Relaxed structures: P-3m1 MgBe2N2(0001) on I4/mmm SrO2(001)

5 cells of MgBe2N2(0001) on 3 of SrO2(001), with [1-100] along [110]; the film is strained by +2.0% and −1.8% in the plane and +0.1% along its normal. The learned potential PET-MAD placed the film on the substrate, for up to three pairs of terminations. DFT then relaxed up to 6 Å on each side of the interface, with the rest of the substrate held and the rest of the film rigid, and the same atoms of each slab alone.

The interface (40 Be, 20 Mg, 40 N, 36 O and 18 Sr atoms), relaxed in r2SCAN+rVV10:
154
Lattice="3.5317 3.5317 0 -7.0633 3.5317 0 0 0 53.76" pbc="T T F"
O -3.535 3.525 7.442
O -0.004 3.525 7.442
O -3.536 7.056 7.442
Sr -1.77 1.759 8.241
Sr -5.301 5.291 8.241
Sr -1.77 5.291 8.241
O -3.535 3.525 8.95
O -0.003 3.525 8.95
O -3.535 7.057 8.95
O -1.775 1.771 10.794
O 1.756 1.771 10.794
O -1.775 5.303 10.794
Sr -3.536 3.532 11.545
Sr -0.005 3.532 11.545
Sr 3.527 3.532 11.545
O -1.766 1.766 12.285
O 1.766 1.766 12.285
O -1.766 5.298 12.285
O 0 0 14.107
O -3.532 3.532 14.107
O 0 3.532 14.107
Sr -1.766 1.766 14.856
Sr 1.766 1.766 14.856
Sr -1.766 5.298 14.856
O 0 0 15.605
O -3.532 3.532 15.605
O 0 3.532 15.605
O -1.766 1.766 17.428
O 1.766 1.766 17.428
O -1.766 5.298 17.428
Sr 0 0 18.177
Sr -3.532 3.532 18.177
Sr 0 3.532 18.177
O -1.766 1.766 18.926
O 1.766 1.766 18.926
O -1.766 5.298 18.926
O 0 0 20.748
O -3.532 3.532 20.748
O 0 3.532 20.748
Sr -1.763 1.752 21.498
Sr 1.759 1.762 21.505
Sr -1.771 5.291 21.485
O -3.534 3.523 22.228
O 0.003 3.52 22.237
O -3.534 7.057 22.238
O -1.756 5.335 24.007
O -1.633 1.711 24.106
O 1.707 1.905 24.153
Sr -3.539 3.503 24.69
Sr -0.043 3.528 24.812
Sr -3.538 7.03 24.839
O -1.82 5.227 25.522
O -1.946 1.788 25.603
O -5.223 5.053 25.634
Be -1.19 1.613 27.418
Be 1.73 2.222 27.379
Be -2.494 6.446 27.641
Be -0.481 4.431 27.676
N 0.026 2.78 27.819
N 2.906 3.44 27.798
Be -3.258 3.667 27.754
N -2.817 2.043 28.02
N -4.883 4.113 28.001
N -2.094 4.835 28.086
Mg 0.492 1.096 29.309
Mg 1.229 3.886 29.321
Mg -1.62 3.163 29.431
Mg -3.769 5.317 29.415
Mg -4.467 2.469 29.48
N -1.163 1.52 30.781
N 1.653 2.236 30.777
N -3.296 3.637 30.824
N -0.463 4.34 30.811
N -2.592 6.47 30.807
Be -2.815 1.983 31.282
Be 0.021 2.705 31.268
Be 2.84 3.421 31.267
Be -4.948 4.119 31.28
Be -2.122 4.811 31.29
Be -1.176 1.517 32.572
Be 1.649 2.223 32.572
Be -3.295 3.636 32.572
Be -0.47 4.342 32.572
Be -2.589 6.461 32.572
N -2.822 1.992 33.053
N 0.003 2.698 33.053
N 2.829 3.404 33.053
N -4.941 4.111 33.053
N -2.116 4.817 33.053
Mg 0.472 1.046 34.451
Mg -4.473 2.459 34.451
Mg -1.647 3.165 34.451
Mg 1.178 3.872 34.451
Mg -3.766 5.284 34.451
N -1.179 1.514 35.85
N 1.647 2.221 35.85
N -3.298 3.633 35.85
N -0.472 4.34 35.85
N -2.591 6.459 35.85
Be -2.824 1.989 36.33
Be 0.001 2.696 36.33
Be 2.826 3.402 36.33
Be -4.943 4.108 36.33
Be -2.118 4.815 36.33
Be -1.176 1.517 37.632
Be 1.649 2.223 37.632
Be -3.295 3.636 37.632
Be -0.47 4.342 37.632
Be -2.589 6.461 37.632
N -2.822 1.992 38.113
N 0.003 2.698 38.113
N 2.829 3.404 38.113
N -4.941 4.111 38.113
N -2.116 4.817 38.113
Mg 0.472 1.046 39.512
Mg -4.473 2.459 39.512
Mg -1.647 3.165 39.512
Mg 1.178 3.872 39.512
Mg -3.766 5.284 39.512
N -1.179 1.514 40.91
N 1.647 2.221 40.91
N -3.298 3.633 40.91
N -0.472 4.34 40.91
N -2.591 6.459 40.91
Be -2.824 1.989 41.391
Be 0.001 2.696 41.391
Be 2.826 3.402 41.391
Be -4.943 4.108 41.391
Be -2.118 4.815 41.391
Be -1.179 1.512 42.681
Be 1.646 2.218 42.681
Be -3.298 3.631 42.681
Be -0.473 4.337 42.681
Be -2.592 6.456 42.681
N -2.825 1.985 43.153
N 0 2.691 43.153
N 2.826 3.397 43.153
N -4.944 4.104 43.153
N -2.119 4.81 43.153
Mg 0.46 1.029 44.556
Mg -4.485 2.441 44.556
Mg -1.659 3.148 44.556
Mg 1.166 3.854 44.556
Mg -3.778 5.267 44.556
N -1.206 1.482 46.003
N 1.619 2.189 46.003
N -3.325 3.601 46.003
N -0.5 4.308 46.003
N -2.619 6.427 46.003
Be -2.855 1.953 46.351
Be -0.03 2.659 46.351
Be 2.795 3.365 46.351
Be -4.974 4.072 46.351
Be -2.149 4.778 46.351

The strained slab of P-3m1 MgBe2N2(0001) alone (40 Be, 20 Mg and 40 N atoms), relaxed in r2SCAN+rVV10:
100
Lattice="3.5317 3.5317 0 -7.0633 3.5317 0 0 0 32" pbc="T T F"
Be -1.157 1.527 6.62
Be 1.669 2.234 6.62
Be -3.275 3.646 6.62
Be -0.45 4.352 6.62
Be -2.569 6.471 6.62
N -2.806 1.997 6.965
N 0.019 2.703 6.965
N 2.845 3.409 6.965
N -4.925 4.116 6.965
N -2.1 4.822 6.965
Mg 0.472 1.037 8.416
Mg -4.472 2.449 8.416
Mg -1.647 3.156 8.416
Mg 1.179 3.862 8.416
Mg -3.766 5.275 8.416
N -1.189 1.494 9.819
N 1.636 2.201 9.819
N -3.308 3.613 9.819
N -0.483 4.32 9.819
N -2.602 6.439 9.819
Be -2.834 1.968 10.298
Be -0.009 2.675 10.298
Be 2.816 3.381 10.298
Be -4.953 4.087 10.298
Be -2.128 4.794 10.298
Be -1.193 1.49 11.59
Be 1.633 2.197 11.59
Be -3.312 3.609 11.59
Be -0.486 4.316 11.59
Be -2.606 6.435 11.59
N -2.838 1.965 12.071
N -0.013 2.672 12.071
N 2.812 3.378 12.071
N -4.958 4.084 12.071
N -2.132 4.79 12.071
Mg 0.455 1.02 13.47
Mg -4.489 2.433 13.47
Mg -1.664 3.139 13.47
Mg 1.162 3.845 13.47
Mg -3.783 5.258 13.47
N -1.195 1.488 14.868
N 1.63 2.194 14.868
N -3.314 3.607 14.868
N -0.489 4.313 14.868
N -2.608 6.432 14.868
Be -2.841 1.963 15.349
Be -0.015 2.669 15.349
Be 2.81 3.376 15.349
Be -4.96 4.082 15.349
Be -2.134 4.788 15.349
Be -1.193 1.49 16.65
Be 1.633 2.197 16.65
Be -3.312 3.609 16.65
Be -0.486 4.316 16.65
Be -2.606 6.435 16.65
N -2.838 1.965 17.131
N -0.013 2.672 17.131
N 2.812 3.378 17.131
N -4.958 4.084 17.131
N -2.132 4.79 17.131
Mg 0.455 1.02 18.53
Mg -4.489 2.433 18.53
Mg -1.664 3.139 18.53
Mg 1.162 3.845 18.53
Mg -3.783 5.258 18.53
N -1.195 1.488 19.928
N 1.63 2.194 19.928
N -3.314 3.607 19.928
N -0.489 4.313 19.928
N -2.608 6.432 19.928
Be -2.841 1.963 20.409
Be -0.015 2.669 20.409
Be 2.81 3.376 20.409
Be -4.96 4.082 20.409
Be -2.134 4.788 20.409
Be -1.196 1.486 21.699
Be 1.63 2.192 21.699
Be -3.315 3.605 21.699
Be -0.489 4.311 21.699
Be -2.608 6.43 21.699
N -2.841 1.958 22.172
N -0.016 2.665 22.172
N 2.809 3.371 22.172
N -4.96 4.077 22.172
N -2.135 4.784 22.172
Mg 0.443 1.002 23.574
Mg -4.501 2.415 23.574
Mg -1.676 3.121 23.574
Mg 1.15 3.828 23.574
Mg -3.795 5.24 23.574
N -1.223 1.456 25.021
N 1.603 2.163 25.021
N -3.342 3.575 25.021
N -0.516 4.282 25.021
N -2.635 6.401 25.021
Be -2.872 1.926 25.369
Be -0.046 2.633 25.369
Be 2.779 3.339 25.369
Be -4.991 4.045 25.369
Be -2.165 4.752 25.369
